Relaxed structures from a DFT study of an O vacancy near the interface of amorphous Al2O3 on amorphous InGaZnO4

They can include metastable forms and reference structures, such as a clean host or a free molecule. Learned potentials proposed many of the starting structures, and made any amorphous part.

A periodic cell (Al52Ga20In20O157Zn20, charge +1, net moment 1 μB), relaxed in HSE06:
269
Lattice="11 0 0 0 11 0 0 0 25.6374" pbc="T T T"
O 7.592 9.469 0.239
O 0.29 9.918 0.215
Ga 8.306 3.755 0.321
In 2.597 3.971 0.491
O 5.684 7.178 0.588
Zn 6.971 0.244 0.72
Zn 3.584 0.573 0.717
Ga 5.699 5.311 1.063
O 8.977 5.34 1.066
In 3.587 7.529 1.085
O 1.412 7.725 1.132
In 9.43 9.101 1.06
O 5.881 3.255 1.169
In 10.957 6.151 1.177
O 3.849 5.403 1.304
O 9.111 2.695 1.614
Zn 0.02 2.908 1.641
O 3.351 9.837 1.61
O 0.411 0.971 1.729
O 3.097 2.25 1.652
Zn 1.472 9.674 1.821
O 0.93 4.511 2.192
O 5.819 0.337 2.353
O 8.782 10.625 2.44
O 9.666 7.558 2.524
Ga 5.803 2.161 2.578
O 6.392 5.606 2.839
Zn 8.443 5.838 2.918
Ga 10.35 0.331 3.067
O 4.306 7.728 3.075
Ga 2.856 2.08 3.447
Zn 8.862 2.912 3.513
O 0.393 9.762 3.469
In 4.263 9.921 3.492
O 1.074 6.758 3.727
O 7.162 2.135 3.821
O 4.606 2.742 3.887
Zn 4.985 4.751 3.959
Ga 1.361 4.918 3.978
Ga 10.751 8.014 3.955
In 7.358 10.973 4.117
O 2.929 0.424 4.176
O 9.339 4.603 4.246
O 1.629 3.058 4.337
Zn 2.893 7.164 4.281
In 6.033 7.382 4.27
O 6.021 9.438 4.429
O 10.11 1.504 4.461
O 3.215 5.231 4.599
O 7.914 6.961 4.977
Zn 1.589 10.246 4.998
O 2.966 8.903 5.1
Ga 5.726 2.502 5.489
O 6.175 4.309 5.517
O 8.739 10.136 5.46
Zn 0.141 3 5.631
O 10.64 8.197 5.748
O 6.556 0.955 5.922
O 0.868 4.963 5.915
In 8.272 5.073 5.927
O 5.053 6.918 6.104
In 9.759 0.597 6.45
In 2.798 4.147 6.434
In 8.64 8.306 6.527
O 4.168 2.449 6.608
Zn 0.284 6.609 6.708
O 0.812 10.824 6.691
In 3.883 8.392 6.899
Zn 2.768 1.017 7.024
O 9.755 2.665 7.021
O 1.525 2.572 7.133
Zn 5.664 5.471 7.316
O 9.391 6.396 7.347
O 4.147 10.503 7.286
O 1.756 7.779 7.563
In 6.367 10.91 7.65
O 7.442 4.494 7.759
O 7.039 8.914 7.764
Ga 0.802 9.368 7.835
O 8.422 0.522 8.123
O 4.042 4.595 8.089
In 8.089 2.638 8.486
Ga 4.429 2.77 8.551
O 10.105 9.189 8.584
O 6.086 1.944 8.667
In 0.233 3.05 8.713
Zn 8.558 5.591 8.958
O 4.188 8.425 9.017
O 3.307 1.272 9.158
O 5.931 6.204 9.224
Ga 3.873 10.34 9.162
O 1.963 9.851 9.299
Zn 2.3 7.771 9.526
O 10.905 1.221 9.644
O 9.47 3.894 9.598
In 6.291 8.23 9.583
O 1.788 3.926 9.805
O 5.659 10.453 9.836
Ga 9.936 8.024 10.04
In 9.312 10.989 9.952
Zn 1.596 0.545 10.112
Ga 4.654 5.325 10.184
O 0.47 7.081 10.212
O 8.315 7.135 10.178
O 4.517 3.462 10.409
Zn 6.148 1.318 10.564
O 8.091 1.606 10.613
O 3.151 6.434 10.705
Ga 2.839 2.958 11.048
In 1.18 5.447 11.171
O 9.761 9.426 11.291
In 9.303 2.955 11.631
O 2.14 1.397 11.737
Zn 7.492 6.344 11.841
O 0.185 3.651 11.87
O 5.397 5.928 11.917
Ga 4.215 7.513 11.947
O 3.329 9.286 11.907
O 5.867 8.492 11.99
O 5.28 1.174 12.263
O 8.148 4.574 12.331
Zn 4.996 10.3 12.319
O 2.691 4.171 12.506
O 10.085 1.238 12.843
Ga 9.765 8.861 13.043
Ga 0.913 1.147 13.095
O 8.253 7.724 13.191
Al 1.116 3.917 13.313
Zn 4.186 5.09 13.37
O 0.525 8.187 13.399
Ga 2.23 9.047 13.363
O 0.607 5.527 13.493
O 3.348 7.179 13.525
Ga 5.849 1.996 13.746
O 5.602 3.82 13.814
Al 7.335 4.149 13.789
Ga 6.654 8.432 13.776
O 7.72 2.402 13.996
O 1.466 10.671 13.983
O 6.245 10.184 14.111
O 1.153 2.536 14.289
O 9.491 9.9 14.521
Al 0.61 6.833 14.574
In 9.176 1.011 14.746
O 7.417 5.479 14.953
O 3.022 9.117 15.112
O 5.751 7.552 15.248
O 5.275 1.423 15.425
O 4.114 5.636 15.445
Al 3.603 7.421 15.358
O 10.152 7.142 15.491
O 1.92 6.645 15.7
Al 1.9 10.352 15.742
Al 6.151 10.896 15.717
O 3.02 3.361 15.919
Al 5.814 5.658 15.867
Al 9.828 8.891 15.939
Al 8.588 6.428 15.993
O 10.424 1.989 16.147
Al 1.323 2.493 16.098
O 7.805 0.256 16.237
Al 2.456 5.01 16.225
O 8.202 8.2 16.329
O 2.118 0.95 16.366
O 0.395 9.588 16.442
Al 4.554 2.717 16.485
O 0.663 4.195 16.508
O 5.777 4.025 16.748
O 5.501 9.695 16.81
Al 9.895 3.486 16.928
Al 6.531 8.19 16.928
O 8.926 4.995 16.988
O 8.118 2.705 17.309
O 6.738 6.329 17.322
O 3.934 7.614 17.311
Al 7.322 4.22 17.599
O 2.684 10.089 17.678
Al 7.919 1.056 17.821
Al 4.171 9.26 17.877
O 4.248 1.868 17.979
O 2.598 5.186 17.966
Al 2.581 0.976 18.212
O 1.458 2.466 18.19
Al 0.935 9.503 18.166
Al 2.775 6.847 18.433
Al 1.151 4.267 18.586
O 1.373 7.857 18.59
O 6.481 0.46 18.655
O 10.24 3.39 18.688
O 6.768 8.432 18.7
O 10.217 9.01 18.714
O 9.376 0.737 18.774
O 0.872 0.132 18.948
O 0.066 5.649 18.898
Al 10.911 1.734 18.959
Al 7.222 6.721 19.136
O 7.516 4.668 19.304
Al 10.701 7.344 19.326
Al 9.446 4.967 19.385
O 8.946 6.739 19.354
Al 5.101 1.414 19.514
O 4.57 9.269 19.638
Al 9.509 10.242 19.735
Al 6.392 9.893 19.815
O 3.344 0.755 19.927
O 3.489 6.716 20.029
O 5.963 6.304 20.312
O 1.867 4.223 20.358
O 5.994 2.734 20.456
O 7.999 10.143 20.53
O 0.474 1.838 20.646
Al 1.007 0.104 20.84
Al 6.147 4.553 20.802
Al 4.895 7.691 20.796
O 5.589 0.276 20.904
O 2.044 9.651 20.863
O 0.123 7.367 21.045
Al 3.759 10.32 21.021
O 9.793 4.646 21.068
Al 2.963 5.425 21.094
O 10.433 10.362 21.18
O 6.263 8.703 21.44
Al 1.357 3.006 21.537
O 4.387 4.501 21.634
Al 6.611 1.602 21.832
Al 1.66 8.111 21.815
Al 0.103 5.727 21.92
O 3.675 8.331 22.008
O 1.894 6.272 22.209
Al 7.608 9.582 22.163
O 8.258 2.315 22.271
O 7.18 4.831 22.303
O 2.721 2.403 22.525
Al 8.835 4.151 22.463
O 1.061 0.334 22.633
O 0.553 4.009 22.699
O 3.896 10.908 22.797
Al 4.168 3.319 22.934
O 7.016 0.077 23.021
O 9.064 9.046 23.033
Al 10.611 10.193 22.957
O 5.623 2.342 23.138
O 9.822 5.905 23.176
O 0.748 8.77 23.299
Al 2.511 0.82 23.363
O 5.042 6.468 23.473
Al 4.177 7.94 23.641
Al 6.572 5.766 23.699
Al 9.3 7.437 23.809
Al 5.381 10.846 23.771
Al 8.71 1.699 23.889
O 10.005 0.523 24.204
O 9.331 3.518 24.199
O 7.588 7.152 24.191
O 5.407 9.132 24.244
Al 0.105 3.956 24.364
O 4.089 3.479 24.687
O 2.861 8.059 24.77
O 2.18 0.564 25.022
Al 5.741 2.647 25.034
Al 1.065 8.376 25.036
O 6.697 4.609 25.073
O 7.523 1.958 25.195
O 1.013 5.156 25.244
Al 6.589 8.226 25.199
O 5.227 0.817 25.255
O 0.589 2.586 25.346
O 10.273 7.666 25.271
Al 0.461 0.758 25.51

A periodic cell (Al104Ga40In40O315Zn40, charge +2), relaxed in HSE06:
539
Lattice="11 11 0 -11 11 0 0 0 25.6374" pbc="T T T"
O -3.443 9.453 0.217
O 7.58 9.464 0.239
O 0.264 9.896 0.205
O 0.262 20.915 0.229
Ga -2.701 3.726 0.29
Ga -2.685 14.746 0.304
In 2.585 3.968 0.483
In 2.589 14.947 0.485
O -5.317 7.186 0.622
O 5.705 7.199 0.668
Zn -4.088 11.221 0.669
Zn 6.93 11.23 0.682
Zn -7.473 11.567 0.664
Zn 3.572 11.554 0.702
In -1.608 9.071 1.025
Ga 5.688 16.308 1.04
O -2.021 5.302 1.051
In -0.055 6.12 1.134
In -7.428 7.512 1.056
In 3.586 7.516 1.096
O 1.397 7.701 1.125
Ga -5.305 16.31 1.075
O -2.019 16.33 1.071
In -0.049 17.143 1.129
O 1.393 18.72 1.121
In -1.585 20.086 1.055
O -5.164 14.241 1.173
O 5.849 14.221 1.162
O 3.841 5.401 1.305
O 3.84 16.384 1.297
O -1.924 2.672 1.618
Zn -0.011 2.895 1.609
O -7.66 9.829 1.579
O -7.933 13.232 1.639
O -1.893 13.688 1.614
Zn 0.018 13.898 1.621
O 0.388 0.965 1.72
O 3.305 9.888 1.71
O 0.395 11.954 1.716
O 3.076 13.205 1.672
Zn 1.432 9.641 1.802
Zn -9.536 9.66 1.81
O 0.918 4.486 2.182
O 0.916 15.512 2.177
O -5.183 11.312 2.347
O -2.227 10.576 2.446
O 5.827 11.302 2.369
O -1.362 7.519 2.492
O 8.792 10.584 2.484
O -1.336 18.543 2.527
Ga -5.204 13.136 2.571
Ga 5.81 13.128 2.565
O -4.612 5.584 2.827
Zn -2.569 5.784 2.892
O -4.613 16.592 2.87
Zn -2.553 16.819 2.914
Ga -0.668 11.308 3.045
O -6.701 7.708 3.059
O 4.292 7.735 3.099
Ga 10.361 11.314 3.077
Ga -8.146 13.059 3.438
Zn -2.129 2.882 3.519
O 0.364 9.724 3.459
In -6.738 9.898 3.455
Ga 2.865 13.043 3.462
Zn -2.154 13.896 3.507
O 0.408 20.747 3.474
In 4.229 9.909 3.564
O 1.074 6.732 3.713
O -3.846 13.103 3.816
O 7.157 13.115 3.835
O 1.081 17.737 3.76
Ga -0.285 7.953 3.92
O -6.392 13.713 3.895
O 4.615 13.697 3.888
Zn 4.994 15.712 3.936
Ga -0.241 19.002 3.945
Ga 1.353 4.891 3.967
Zn -5.997 15.713 3.986
Ga 1.361 15.898 3.961
In -3.652 10.941 4.105
In 7.372 10.928 4.127
O -8.073 11.394 4.14
O -1.675 4.583 4.246
Zn 2.887 7.128 4.285
In -4.971 7.357 4.253
In 6.019 7.367 4.298
O 1.604 14.034 4.281
O -1.686 15.58 4.26
Zn 2.907 18.14 4.28
O 1.641 3.034 4.363
O -4.994 9.415 4.424
O 2.911 11.457 4.426
O -0.884 1.481 4.478
O 5.994 9.43 4.484
O -0.913 12.459 4.46
O 3.218 5.203 4.581
O 3.221 16.19 4.572
O -3.105 6.937 4.997
Zn 1.463 10.094 5.042
Zn -9.387 10.221 5
O -3.104 17.957 5.018
O -8.013 8.881 5.095
O 2.935 8.868 5.132
O -2.307 10.078 5.472
O 8.752 10.11 5.494
Ga -5.271 13.462 5.51
Ga 5.829 13.484 5.457
O 6.207 15.3 5.488
Zn 0.167 13.916 5.598
O -4.817 15.275 5.562
Zn 0.155 2.984 5.677
O -0.39 8.131 5.71
O -0.343 19.175 5.741
O 0.867 4.948 5.9
In -2.722 5.052 5.94
O 6.615 11.92 5.94
O 0.891 15.905 5.93
In -2.738 16.067 5.943
O -4.367 11.954 5.953
O -5.947 6.885 6.095
O 5.032 6.896 6.128
In 2.804 4.096 6.404
In -1.287 11.535 6.445
In 2.831 15.099 6.397
In -2.364 8.253 6.544
In 9.78 11.576 6.477
Zn 2.96 11.947 6.514
O -6.829 13.389 6.603
O 4.268 13.434 6.578
In -2.32 19.281 6.561
Zn 0.278 6.584 6.715
O 0.689 10.717 6.693
O -10.157 10.81 6.69
Zn 0.337 17.592 6.68
In -7.083 8.38 6.893
In 3.855 8.366 6.933
O -1.243 2.642 7.037
O 1.635 13.418 7.015
O -1.184 13.587 7.033
Zn -8.231 12.002 7.075
O 1.519 2.583 7.196
Zn -5.338 5.442 7.324
O -6.791 10.465 7.269
O 4.134 10.516 7.277
O -1.558 17.363 7.332
O -1.613 6.356 7.373
Zn -5.35 16.445 7.374
O 1.71 7.754 7.618
O 1.798 18.784 7.55
In -4.596 10.883 7.663
In 6.433 10.868 7.668
O -3.56 4.455 7.758
O -3.923 8.877 7.806
O 7.076 8.86 7.792
O -3.489 15.471 7.803
Ga 0.794 9.367 7.935
Ga 0.842 20.367 7.854
O 4.014 4.552 8.036
O 4.029 15.551 8.042
O -2.551 11.487 8.171
O 8.486 11.464 8.163
In -2.854 13.619 8.537
In 8.105 13.591 8.508
Ga 4.468 13.736 8.52
O 6.122 12.902 8.642
Ga -6.562 13.772 8.583
In 0.337 13.857 8.608
O -0.85 20.153 8.595
O -0.881 9.12 8.686
O -4.88 12.969 8.686
In 0.227 3.061 8.794
Zn -2.468 5.552 9.003
O -6.754 8.417 9.015
O 4.187 8.437 8.993
Zn -2.324 16.555 8.967
O -7.634 12.218 9.101
O -5.032 6.19 9.221
Ga -7.059 10.324 9.154
Ga 3.885 10.358 9.154
O 5.929 6.173 9.259
O 1.993 9.822 9.328
O -8.988 9.858 9.29
O 3.444 12.3 9.418
Zn 2.364 18.823 9.54
O -0.02 1.154 9.585
O -1.579 3.832 9.645
Zn 2.255 7.635 9.569
In -4.666 8.207 9.642
In 6.257 8.206 9.599
O -0.026 12.113 9.631
O -1.343 14.856 9.588
O -5.25 10.446 9.797
O 5.713 10.422 9.752
O 1.824 14.674 9.808
O 1.619 3.96 10.007
In -1.66 10.981 10.009
In 9.402 10.966 10.022
Zn -9.299 11.585 10.12
O 0.549 18.042 10.135
Ga -0.998 18.98 10.054
O -2.672 7.097 10.242
Ga -1.024 7.959 10.152
Zn 1.639 11.449 10.223
O -2.614 18.086 10.168
Ga 4.703 5.344 10.343
Ga 4.758 16.322 10.257
O 0.474 6.98 10.416
O -6.525 14.489 10.408
O 4.647 14.485 10.362
Zn -4.78 12.32 10.565
Zn 6.127 12.256 10.558
O 8.074 12.497 10.6
O -2.821 12.671 10.607
O 3.26 6.505 10.736
O 3.209 17.416 10.661
In 1.353 16.342 10.902
Ga 3.049 13.764 11.011
Ga 2.805 3.103 11.204
O -1.257 9.429 11.336
O -1.167 20.363 11.308
In 1.037 5.334 11.604
In -1.549 14.073 11.637
In -1.842 2.838 11.742
O -8.804 12.452 11.731
O -7.639 9.298 11.831
O 2.083 12.404 11.784
O 5.879 8.549 11.925
O 3.325 9.377 11.928
Zn -3.463 17.368 11.858
O -5.606 5.938 11.973
O 5.473 5.98 12.01
Zn -3.434 6.275 11.975
Ga -6.774 7.509 11.984
Ga 4.228 7.573 11.965
O -5.109 8.488 11.966
O -5.66 12.163 12.235
O 5.153 12.266 12.221
O 0.12 15.266 12.167
O -0.078 3.633 12.266
O -2.848 15.574 12.292
O -2.922 4.511 12.399
Zn -6.004 10.3 12.363
Zn 4.933 10.368 12.438
O 2.829 15.106 12.408
O 2.701 4.357 12.509
O -0.905 1.056 12.777
O -0.89 12.355 12.785
Ga 0.924 1.22 13.044
Ga -1.224 8.885 13.103
Ga -1.161 19.845 13.099
O -2.722 7.743 13.21
Ga 0.911 12.156 13.158
O -2.727 18.752 13.175
Ga -8.728 9.04 13.331
Zn 4.17 5.08 13.418
Ga 2.242 9.05 13.396
Al 1.344 14.998 13.384
Zn 4.344 15.943 13.392
O 0.565 19.043 13.417
O 3.323 7.308 13.531
O 0.509 8.222 13.457
O 3.276 18.309 13.527
O 0.409 5.599 13.637
Ga 6.668 8.453 13.74
Ga -5.129 13.011 13.721
Ga 5.872 13.046 13.7
Ga -4.313 8.45 13.789
O 7.72 13.155 13.761
O -5.377 14.827 13.784
Al -3.653 15.169 13.766
O -9.543 10.652 13.887
O 1.427 10.667 14.002
O -3.263 13.426 13.978
O 5.826 14.853 14.016
Al 0.033 3.942 14.067
Al -3.271 4.034 14.061
O -4.725 10.207 14.08
O 6.182 10.19 14.072
O 1.002 2.477 14.329
O 1.139 13.564 14.273
O 1.373 16.32 14.437
O -1.532 9.96 14.541
O 9.522 9.872 14.569
Al 0.544 6.92 14.693
In -1.834 12.062 14.734
O -1.595 3.718 14.834
In 9.265 12.027 14.765
Al 0.783 17.91 14.805
O -3.553 16.497 14.935
O -3.548 5.554 15.035
O 3.032 9.184 15.149
O -7.825 9.262 15.051
O -5.278 7.607 15.207
O 5.776 7.581 15.215
O 4.111 16.699 15.329
O 4.116 5.685 15.395
Al -7.285 7.547 15.357
Al 3.594 7.471 15.365
O -5.695 12.443 15.39
O 5.241 12.452 15.379
Al -9.05 10.39 15.645
O -0.792 18.129 15.551
O 1.929 6.71 15.708
O -0.88 7.238 15.652
Al -4.826 10.918 15.693
Al 6.123 10.934 15.678
O 3.058 3.374 15.85
Al -5.189 5.632 15.812
Al 1.882 10.397 15.758
Al -5.179 16.694 15.835
O 2.984 14.415 15.872
Al -1.248 8.988 16.027
Al 2.4 16.116 16.029
Al -2.386 17.433 16.004
O 2.056 18.005 16.017
Al -1.139 19.895 16.016
Al 1.389 2.477 16.079
O 0.645 4.226 16.058
Al 2.415 5.005 16.105
Al -2.456 6.49 16.136
O -0.607 13.01 16.126
Al 1.296 13.548 16.098
O -3.183 11.284 16.237
O 7.782 11.281 16.19
O -2.885 8.285 16.349
O -8.763 11.954 16.302
O -2.781 19.194 16.328
O 0.364 9.667 16.447
O 2.096 12.003 16.355
Al -6.427 13.739 16.44
Al 4.513 13.763 16.443
O 0.482 20.58 16.366
O -0.484 1.825 16.452
O 0.577 15.178 16.635
Al -1.203 3.523 16.656
O -5.225 15.063 16.708
O 5.495 9.717 16.783
O -5.477 9.768 16.813
O 5.716 15.072 16.786
Al 6.538 8.217 16.904
Al -4.564 8.197 16.954
Al -1.139 14.482 16.965
O -2.098 16.01 17.023
O -2.09 5.085 17.19
O 8.055 13.753 17.236
O -4.296 6.368 17.325
O 3.912 7.632 17.291
O -6.878 7.678 17.326
O -2.923 13.724 17.313
O -4.29 17.358 17.309
Al -3.733 4.261 17.623
Al -3.707 15.247 17.6
O -8.28 10.111 17.684
O 2.669 10.138 17.673
Al 4.147 9.282 17.84
Al -3.087 12.076 17.825
Al 7.88 12.098 17.762
O 2.597 16.211 17.831
O 2.489 5.18 17.865
Al -6.788 9.331 17.892
O -6.706 12.901 17.944
O 4.228 12.902 17.941
O 1.526 2.541 18.047
Al -8.382 12.011 18.149
Al 0.981 20.522 18.092
Al 0.913 9.55 18.155
Al 2.567 12.023 18.194
O 1.432 13.472 18.216
Al 2.774 17.887 18.252
Al 2.705 6.838 18.356
O -0.695 3.466 18.487
Al 1.171 15.31 18.493
Al -0.13 1.741 18.618
O 1.352 7.91 18.571
O 6.453 11.495 18.623
O 1.385 18.901 18.612
O -0.803 20.034 18.574
Al 1.134 4.255 18.656
O -4.282 8.461 18.732
O 6.742 8.456 18.681
O -0.824 9.046 18.669
O -4.512 11.488 18.682
O 9.312 11.752 18.725
O -0.835 14.384 18.73
O -10.137 11.165 18.814
O -1.635 11.757 18.784
O 0.105 5.697 18.906
O 0.069 16.67 18.906
O 0.852 11.145 18.979
Al -0.103 12.766 18.997
Al -3.805 6.75 19.149
Al -3.795 17.744 19.12
Al -1.559 4.998 19.206
O -3.561 4.701 19.323
O -2.07 6.781 19.307
Al -0.321 7.383 19.3
O -3.524 15.713 19.304
O -2.064 17.771 19.321
Al -0.297 18.376 19.288
Al -1.559 15.992 19.361
Al -5.89 12.471 19.494
Al 5.089 12.467 19.469
O 4.537 9.3 19.616
Al 9.478 10.252 19.645
O -6.444 9.349 19.658
Al -1.506 10.261 19.733
Al -4.617 9.934 19.835
Al 6.368 9.924 19.775
O -7.664 11.839 19.887
O 3.334 11.823 19.903
O 3.487 17.744 19.904
O 3.45 6.699 19.951
O 1.878 4.2 20.345
O 5.943 6.349 20.315
O 1.889 15.23 20.294
O 0.445 1.889 20.421
O -5.045 6.359 20.358
O 5.962 13.762 20.449
O 7.983 10.127 20.483
O -3.008 10.165 20.549
O -5.02 13.785 20.458
Al -6.15 7.742 20.73
Al 4.838 7.72 20.736
Al -10.042 11.177 20.707
O 0.46 12.843 20.684
O -8.96 9.738 20.846
Al -4.864 15.599 20.797
Al 6.134 15.59 20.783
O -1.255 4.675 20.942
O 2.081 9.684 20.897
Al 0.993 11.109 20.855
O -5.433 11.341 20.914
O 5.567 11.308 20.87
O 0.098 7.418 21.02
Al -7.264 10.424 20.974
Al 3.769 10.419 20.966
Al 2.954 16.472 20.992
O 0.075 18.438 21.024
Al 2.941 5.434 21.062
O -1.237 15.689 21.055
O -0.574 21.359 21.08
O -0.57 10.342 21.177
O 6.196 8.744 21.433
Al 1.289 2.958 21.473
O -4.789 8.76 21.459
Al 1.374 14.044 21.494
O 4.377 4.556 21.646
O 4.361 15.548 21.623
Al 0.046 5.73 21.815
Al 1.657 8.102 21.798
Al -4.414 12.645 21.828
Al 6.585 12.631 21.806
Al 1.649 19.156 21.755
Al 0.08 16.767 21.874
O 3.627 8.184 22.019
O -7.376 8.275 21.985
Al 7.582 9.59 22.117
O 1.861 17.296 22.117
O 1.821 6.229 22.162
Al -3.416 9.599 22.171
O 8.247 13.317 22.237
O -3.831 4.823 22.297
O -2.76 13.334 22.268
O -3.832 15.853 22.313
Al -2.152 4.16 22.384
O -10.013 11.467 22.518
O -8.313 13.444 22.503
O 2.711 13.404 22.512
Al -2.17 15.17 22.451
O 0.427 3.944 22.622
O 1.036 11.321 22.658
O 0.548 15.03 22.662
O -7.149 10.925 22.77
O 3.886 10.896 22.773
Al 4.147 14.349 22.911
Al -6.862 14.351 22.923
Al -0.403 21.229 22.863
O -1.958 9.045 23.037
O 9.048 9.061 22.981
Al -0.404 10.175 22.951
O -4.004 11.098 23.034
O 6.994 11.082 22.991
O -1.212 5.895 23.103
O -5.4 13.377 23.137
O 5.604 13.364 23.126
O -1.181 16.925 23.163
O 0.738 8.75 23.293
Al -8.549 11.844 23.302
Al 2.501 11.818 23.35
O 0.757 19.848 23.268
O 5.026 6.43 23.647
O -5.971 6.453 23.579
Al -6.858 7.918 23.613
Al -4.432 5.745 23.692
Al 4.162 7.906 23.651
Al -5.659 10.84 23.738
Al 5.369 10.823 23.743
Al -4.423 16.757 23.727
Al -1.715 7.419 23.773
Al -1.715 18.46 23.773
Al -2.32 12.688 23.875
Al 8.69 12.7 23.854
O -1.701 3.515 24.186
O -3.42 7.136 24.187
O -5.637 9.128 24.227
O 5.387 9.118 24.245
O -1.022 11.515 24.209
O 9.986 11.515 24.17
O -1.669 14.518 24.194
O -3.414 18.157 24.198
Al 0.083 3.924 24.313
Al 0.115 14.942 24.326
O -6.938 14.476 24.686
O 4.064 14.462 24.68
O 2.859 8.081 24.8
O 2.831 19.052 24.755
Al 1.052 8.36 25.022
O -8.874 11.537 24.96
O 2.173 11.541 25.014
Al -5.286 13.645 25.028
Al 5.72 13.637 25.013
Al 1.045 19.403 25.005
O -4.318 4.596 25.083
O -4.292 15.608 25.108
O 0.999 5.122 25.205
O -0.74 7.635 25.246
Al -4.451 8.205 25.168
Al 6.569 8.213 25.204
O -5.808 11.811 25.233
O 5.209 11.796 25.236
O 7.504 12.942 25.175
O -3.499 12.961 25.193
O 1.016 16.136 25.226
O -0.733 18.677 25.238
O 0.552 2.568 25.328
O 0.593 13.575 25.33
Al 0.419 0.744 25.486
Al 0.446 11.743 25.485
